Relaxed crystal structures

Rh3F4 (Cmmm), relaxed in r2SCAN:
{"group": "Cmmm", "cell": {"a": 6.744, "b": 10.694, "c": 2.584}, "sites": [["Rh", "2a", 0, 0, 0], ["Rh", "4i", 0, 0.3858, 0], ["F", "8p", 0.2055, 0.1321, 0]]}

Rh3F4 (Pm-3n), relaxed in r2SCAN:
{"group": "Pm-3n", "cell": {"a": 5.802}, "sites": [["Rh", "6c", 0.25, 0, 0.5], ["F", "8e", 0.25, 0.25, 0.25]]}

Rh3F4 (P-3), relaxed in r2SCAN:
{"group": "P-3", "cell": {"a": 4.74, "c": 13.144}, "sites": [["Rh", "1a", 0, 0, 0], ["Rh", "2d", "1/3", "2/3", 0.1773], ["Rh", "6g", 0.3336, 0.3347, 0.4214], ["F", "6g", 0.3414, 0.0074, 0.0884], ["F", "6g", 0.3357, 0.3352, 0.2668]]}

Rh3F4 (P3), relaxed in r2SCAN:
{"group": "P3", "cell": {"a": 4.716, "c": 39.735}, "sites": [["Rh", "1a", 0, 0, 0.0809], ["Rh", "1b", "1/3", "2/3", 0.1398], ["Rh", "1c", "2/3", "1/3", 0.1989], ["Rh", "1a", 0, 0, 0.2579], ["Rh", "1b", "1/3", "2/3", 0.317], ["Rh", "1c", "2/3", "1/3", 0.376], ["Rh", "1a", 0, 0, 0.435], ["Rh", "1b", "1/3", "2/3", 0.4941], ["Rh", "1c", "2/3", "1/3", 0.5531], ["Rh", "1a", 0, 0, 0.6122], ["Rh", "1b", "1/3", "2/3", 0.6713], ["Rh", "1c", "2/3", "1/3", 0.7344], ["Rh", "3d", 0.3239, -0.0083, 0.7815], ["Rh", "3d", 0.339, 0.3335, 0.8372], ["Rh", "1a", 0, 0, 0.8911], ["Rh", "1b", "1/3", "2/3", 0.8912], ["Rh", "1c", "2/3", "1/3", 0.8928], ["Rh", "3d", 0.334, 0.3341, 0.9467], ["Rh", "3d", 0.3327, 0.002, -0.0003], ["F", "3d", 0.3342, 0.0021, 0.0512], ["F", "3d", 0.3415, 0.3323, 0.1105], ["F", "3d", 0.3257, -0.0001, 0.1693], ["F", "3d", 0.3334, 0.3409, 0.2284], ["F", "3d", 0.3408, 0.0075, 0.2874], ["F", "3d", 0.3258, 0.3258, 0.3464], ["F", "3d", 0.3334, -0.0075, 0.4055], ["F", "3d", 0.3408, 0.3333, 0.4645], ["F", "3d", 0.3258, 0, 0.5236], ["F", "3d", 0.3332, 0.3408, 0.5826], ["F", "3d", 0.3411, 0.0071, 0.6415], ["F", "3d", 0.3271, 0.3333, 0.7008]]}

Rh3F4 (P-3), relaxed in r2SCAN:
{"group": "P-3", "cell": {"a": 4.734, "c": 39.301}, "sites": [["Rh", "2d", "1/3", "2/3", 0], ["Rh", "2c", 0, 0, 0.0712], ["Rh", "2d", "1/3", "2/3", 0.1305], ["Rh", "2d", "2/3", "1/3", 0.1899], ["Rh", "2c", 0, 0, 0.2494], ["Rh", "2d", "1/3", "2/3", 0.3088], ["Rh", "6g", 0.3338, 0.336, 0.3908], ["Rh", "6g", 0.333, 0.0003, 0.4445], ["Rh", "1b", 0, 0, 0.5], ["Rh", "2d", "1/3", "2/3", 0.5003], ["F", "6g", 0.3346, 0.0018, 0.0405], ["F", "6g", 0.3417, 0.3333, 0.1007], ["F", "6g", 0.3263, -0.0002, 0.1602], ["F", "6g", 0.3334, 0.3402, 0.2196], ["F", "6g", 0.3414, 0.0074, 0.2789], ["F", "6g", 0.3366, 0.3359, 0.3386]]}

Rh3F4 (P-1), relaxed in r2SCAN:
{"group": "P-1", "cell": {"a": 5.4, "b": 4.742, "c": 33.428, "alpha": 89.57, "beta": 92.99, "gamma": 89.95}, "sites": [["Rh", "1a", 0, 0, 0], ["Rh", "1e", 0.5, 0.5, 0], ["Rh", "2i", 0.1151, -0.0062, 0.1078], ["Rh", "2i", 0.6151, 0.4937, 0.1077], ["Rh", "2i", 0.2314, -0.011, 0.2158], ["Rh", "2i", 0.7313, 0.4894, 0.2155], ["Rh", "2i", 0.3464, -0.0042, 0.3269], ["Rh", "2i", 0.8457, 0.4633, 0.3265], ["Rh", "2i", 0.3478, 0.2447, 0.4012], ["Rh", "2i", 0.8494, 0.2734, 0.4013], ["Rh", "2i", 0.5955, 0.759, 0.4044], ["Rh", "2i", 0.0923, 0.7609, 0.4052], ["Rh", "2i", 0.3626, 0.584, 0.4678], ["Rh", "2i", 0.8642, 0.5835, 0.4679], ["Rh", "2i", 0.6149, 0.0827, 0.4661], ["Rh", "2i", 0.1171, 0.0867, 0.4682], ["F", "2i", 0.1874, 0.3372, 0.0182], ["F", "2i", 0.3126, 0.8393, 0.9818], ["F", "2i", 0.0576, 0.8272, 0.0539], ["F", "2i", 0.5574, 0.6671, 0.0538], ["F", "2i", 0.3026, 0.6545, 0.126], ["F", "2i", 0.9277, 0.333, 0.0895], ["F", "2i", 0.4275, 0.1566, 0.0895], ["F", "2i", 0.8027, 0.8306, 0.1259], ["F", "2i", 0.1726, 0.1598, 0.1617], ["F", "2i", 0.6728, 0.3215, 0.1615], ["F", "2i", 0.4201, 0.3249, 0.2343], ["F", "2i", 0.0436, 0.6527, 0.1974], ["F", "2i", 0.5432, 0.8279, 0.1974], ["F", "2i", 0.9201, 0.1521, 0.2344], ["F", "2i", 0.2887, 0.8263, 0.2696], ["F", "2i", 0.7891, 0.6467, 0.269], ["F", "2i", 0.5216, 0.6297, 0.3415], ["F", "2i", 0.1652, 0.3315, 0.3084], ["F", "2i", 0.6643, 0.1295, 0.3084], ["F", "2i", 1.021, 0.827, 0.3415]]}

Rh3F4 (P1), relaxed in r2SCAN:
{"group": "P1", "cell": {"a": 4.744, "b": 4.725, "c": 47.952, "alpha": 91.44, "beta": 88.93, "gamma": 120.14}, "sites": [["Rh", "1a", 0, 0.011, 0.067], ["Rh", "1a", 0.3299, 0.689, 0.1157], ["Rh", "1a", 0.6597, 0.3672, 0.1645], ["Rh", "1a", -0.0105, 0.0454, 0.2133], ["Rh", "1a", 0.3193, 0.7236, 0.2621], ["Rh", "1a", 0.6492, 0.4018, 0.3108], ["Rh", "1a", -0.021, 0.08, 0.3596], ["Rh", "1a", 0.3089, 0.7582, 0.4084], ["Rh", "1a", 0.6387, 0.4364, 0.4572], ["Rh", "1a", -0.0314, 0.1146, 0.506], ["Rh", "1a", 0.2985, 0.7929, 0.5547], ["Rh", "1a", 0.6287, 0.471, 0.6035], ["Rh", "1a", -0.041, 0.1484, 0.6521], ["Rh", "1a", 0.3178, 0.8195, 0.7021], ["Rh", "1a", 0.6757, 0.7168, 0.7296], ["Rh", "1a", 0.3646, 0.2876, 0.7748], ["Rh", "1a", 0.0272, 0.6043, 0.7749], ["Rh", "1a", 0.6867, 0.9512, 0.7758], ["Rh", "1a", 0.6895, 0.2932, 0.8199], ["Rh", "1a", 0.0256, 0.9562, 0.8195], ["Rh", "1a", 0.3573, 0.6219, 0.82], ["Rh", "1a", 0.0186, 0.3017, 0.8647], ["Rh", "1a", 0.3518, 0.9686, 0.8647], ["Rh", "1a", 0.6854, 0.6372, 0.8652], ["Rh", "1a", 0.3482, 0.3128, 0.9105], ["Rh", "1a", 0.0151, 0.6458, 0.9105], ["Rh", "1a", 0.6818, 0.9794, 0.9104], ["Rh", "1a", 0.6773, 0.3204, 0.956], ["Rh", "1a", 0.0111, 0.9887, 0.9555], ["Rh", "1a", 0.3424, 0.6543, 0.9561], ["Rh", "1a", 0.3403, -0.0023, -0.0002], ["Rh", "1a", 0.0057, 0.3322, -0.0003], ["Rh", "1a", 0.6711, 0.6626, -0.0001], ["F", "1a", 0.3355, 0.0089, 0.0425], ["F", "1a", -0.002, 0.3362, 0.0425], ["F", "1a", 0.6706, 0.6708, 0.0425], ["F", "1a", 0.6664, 0.0253, 0.0914], ["F", "1a", -0.0096, 0.6755, 0.0915], ["F", "1a", 0.339, 0.3493, 0.0915], ["F", "1a", 0.3213, 0.0281, 0.1401], ["F", "1a", -0.0059, 0.3542, 0.1402], ["F", "1a", 0.668, 0.7021, 0.1401], ["F", "1a", 0.6513, 0.0324, 0.189], ["F", "1a", -0.002, 0.7063, 0.1889], ["F", "1a", 0.3252, 0.3802, 0.1889], ["F", "1a", 0.3277, 0.0584, 0.2376], ["F", "1a", -0.0189, 0.3845, 0.2377], ["F", "1a", 0.6537, 0.7106, 0.2377], ["F", "1a", 0.6577, 0.0628, 0.2865], ["F", "1a", -0.0151, 0.7366, 0.2864], ["F", "1a", 0.311, 0.3888, 0.2865], ["F", "1a", 0.3134, 0.067, 0.3353], ["F", "1a", -0.0126, 0.4148, 0.3352], ["F", "1a", 0.6407, 0.7409, 0.3352], ["F", "1a", 0.6446, 0.093, 0.384], ["F", "1a", -0.0293, 0.7452, 0.3841], ["F", "1a", 0.3174, 0.4192, 0.384], ["F", "1a", 0.3004, 0.0974, 0.4328], ["F", "1a", -0.0269, 0.4234, 0.4329], ["F", "1a", 0.6471, 0.7712, 0.4328], ["F", "1a", 0.6304, 0.1016, 0.4816], ["F", "1a", -0.0229, 0.7756, 0.4816], ["F", "1a", 0.3043, 0.4494, 0.4815], ["F", "1a", 0.3069, 0.1276, 0.5303], ["F", "1a", -0.0398, 0.4538, 0.5304], ["F", "1a", 0.6327, 0.7797, 0.5304], ["F", "1a", 0.6374, 0.1324, 0.5791], ["F", "1a", -0.0361, 0.8063, 0.5791], ["F", "1a", 0.2901, 0.4578, 0.5792], ["F", "1a", 0.2928, 0.1334, 0.6278], ["F", "1a", -0.0309, 0.4852, 0.6277], ["F", "1a", 0.6185, 0.81, 0.6279], ["F", "1a", 0.6361, 0.1664, 0.6775], ["F", "1a", -0.0568, 0.8267, 0.6783], ["F", "1a", 0.3077, 0.4813, 0.6762], ["F", "1a", 0.2996, 0.1615, 0.7261], ["F", "1a", -0.023, 0.49, 0.7272]]}

Rh3F4 (P-1), relaxed in r2SCAN:
{"group": "P-1", "cell": {"a": 4.718, "b": 4.748, "c": 48.76, "alpha": 90.88, "beta": 89.82, "gamma": 120.19}, "sites": [["Rh", "1a", 0, 0, 0], ["Rh", "2i", 0.3346, 0.6748, 0.048], ["Rh", "2i", 0.6692, 0.3496, 0.096], ["Rh", "2i", 0.0038, 0.0244, 0.144], ["Rh", "2i", 0.3384, 0.6993, 0.192], ["Rh", "2i", 0.6726, 0.3743, 0.2399], ["Rh", "2i", 0.0059, 0.0509, 0.2879], ["Rh", "2i", 0.3218, 0.7338, 0.3378], ["Rh", "2i", -0.0104, 0.1366, 0.3896], ["Rh", "2i", 0.3276, 0.8219, 0.3892], ["Rh", "2i", 0.6645, 0.4754, 0.3895], ["Rh", "2i", -0.0078, 0.4898, 0.4328], ["Rh", "2i", 0.3293, 0.1569, 0.4338], ["Rh", "2i", 0.6651, 0.8271, 0.4325], ["Rh", "2i", -0.002, 0.8299, 0.4773], ["Rh", "2i", 0.3298, 0.4965, 0.4779], ["Rh", "2i", 0.6647, 0.1607, 0.4776], ["F", "2i", 0.3416, 0.0107, 0.0241], ["F", "2i", -0.0069, 0.3364, 0.0239], ["F", "2i", 0.6673, 0.6639, 0.024], ["F", "2i", 0.6761, 0.0132, 0.0721], ["F", "2i", 0.0019, 0.6856, 0.072], ["F", "2i", 0.3276, 0.3389, 0.0719], ["F", "2i", 0.3365, 0.0136, 0.12], ["F", "2i", 0.0107, 0.3603, 0.1201], ["F", "2i", 0.6623, 0.686, 0.1199], ["F", "2i", 0.671, 0.0352, 0.168], ["F", "2i", -0.0032, 0.6885, 0.1679], ["F", "2i", 0.3453, 0.3628, 0.1681], ["F", "2i", 0.3315, 0.0361, 0.2158], ["F", "2i", 0.0055, 0.3632, 0.216], ["F", "2i", 0.6804, 0.7103, 0.216], ["F", "2i", 0.6633, 0.0359, 0.2638], ["F", "2i", 0.0141, 0.7129, 0.264], ["F", "2i", 0.338, 0.3857, 0.2636], ["F", "2i", 0.3481, 0.0679, 0.312], ["F", "2i", -0.0111, 0.381, 0.3111], ["F", "2i", 0.6943, 0.7343, 0.3137], ["F", "2i", 0.3136, 0.3416, 0.3544]]}

Rh3F4 (R-3), relaxed in r2SCAN:
{"group": "R-3", "cell": {"a": 10.927, "c": 8.422}, "sites": [["Rh", "18f", 0.1496, 0.0819, 0.1216], ["Rh", "9e", 0.5, 0, 0], ["F", "18f", 0.1645, 0.1514, 0.3519], ["F", "18f", 0.6883, 0.0613, 0.1204]]}

Rh3F4 (P-1), relaxed in r2SCAN:
{"group": "P-1", "cell": {"a": 4.736, "b": 4.716, "c": 38.036, "alpha": 93.95, "beta": 86.91, "gamma": 113.28}, "sites": [["Rh", "1a", 0, 0, 0], ["Rh", "2i", 0.3365, 0.6772, 0.06], ["Rh", "2i", 0.673, 0.3547, 0.1199], ["Rh", "2i", 1.0086, 0.0321, 0.1799], ["Rh", "2i", 0.3445, 0.7131, 0.24], ["Rh", "2i", 0.6704, 0.3963, 0.3003], ["Rh", "2i", 0.2789, 0.4497, 0.3806], ["Rh", "2i", 0.7866, 0.9424, 0.3762], ["Rh", "2i", 0.7718, 0.4583, 0.4113], ["Rh", "2i", 0.2716, 0.9599, 0.4117], ["Rh", "2i", 0.2637, 0.4759, 0.4476], ["Rh", "2i", 0.7636, 0.9759, 0.4467], ["Rh", "2i", 0.7551, 0.4918, 0.4821], ["Rh", "2i", 0.2547, 0.9927, 0.483], ["F", "2i", 0.3265, -0.0024, 0.0299], ["F", "2i", 1.0087, 0.3537, 0.0318], ["F", "2i", 0.6821, 0.6779, 0.0282], ["F", "2i", 0.6641, 0.0007, 0.0882], ["F", "2i", 0.9909, 0.6766, 0.0917], ["F", "2i", 0.3464, 0.3568, 0.09], ["F", "2i", 0.3554, 0.0335, 0.1483], ["F", "2i", 0.9997, 0.3527, 0.1499], ["F", "2i", 0.6818, 0.7085, 0.1517], ["F", "2i", 0.6614, 0.0309, 0.2113], ["F", "2i", 1.0168, 0.711, 0.21], ["F", "2i", 0.3331, 0.3552, 0.2086], ["F", "2i", 0.3569, 0.0743, 0.2702], ["F", "2i", 1.0276, 0.3998, 0.2697], ["F", "2i", 0.6766, 0.7189, 0.2697], ["F", "2i", 0.6456, 0.0666, 0.3312], ["F", "2i", 0.9419, 0.7084, 0.3345], ["F", "2i", 0.3082, 0.3895, 0.3276]]}

Rh3F4 (R3), relaxed in r2SCAN:
{"group": "R3", "cell": {"a": 4.725, "c": 79.38}, "sites": [["Rh", "3a", 0, 0, 0], ["Rh", "3a", 0, 0, 0.0539], ["Rh", "3a", 0, 0, 0.1191], ["Rh", "3a", 0, 0, 0.2074], ["Rh", "3a", 0, 0, 0.3333], ["Rh", "3a", 0, 0, 0.3872], ["Rh", "3a", 0, 0, 0.5112], ["Rh", "3a", 0, 0, 0.5997], ["Rh", "3a", 0, 0, 0.6672], ["Rh", "3a", 0, 0, 0.7564], ["Rh", "3a", 0, 0, 0.8151], ["Rh", "3a", 0, 0, 0.9036], ["Rh", "9b", -0.0001, 0.3266, 0.6942], ["Rh", "9b", -0.0002, 0.666, 0.6403], ["F", "9b", -0.0001, 0.3261, 0.8593], ["F", "9b", 0, 0.6738, 0.5554], ["F", "9b", 0.0022, 0.67, 0.2811], ["F", "9b", 0.0076, 0.667, 0.8298], ["F", "9b", 0.0078, 0.3418, 0.9182], ["F", "9b", 0.0078, 0.3392, 0.4075], ["F", "9b", 0.0104, 0.3431, 0.1337], ["F", "9b", 0.0118, 0.6677, 0.1043]]}
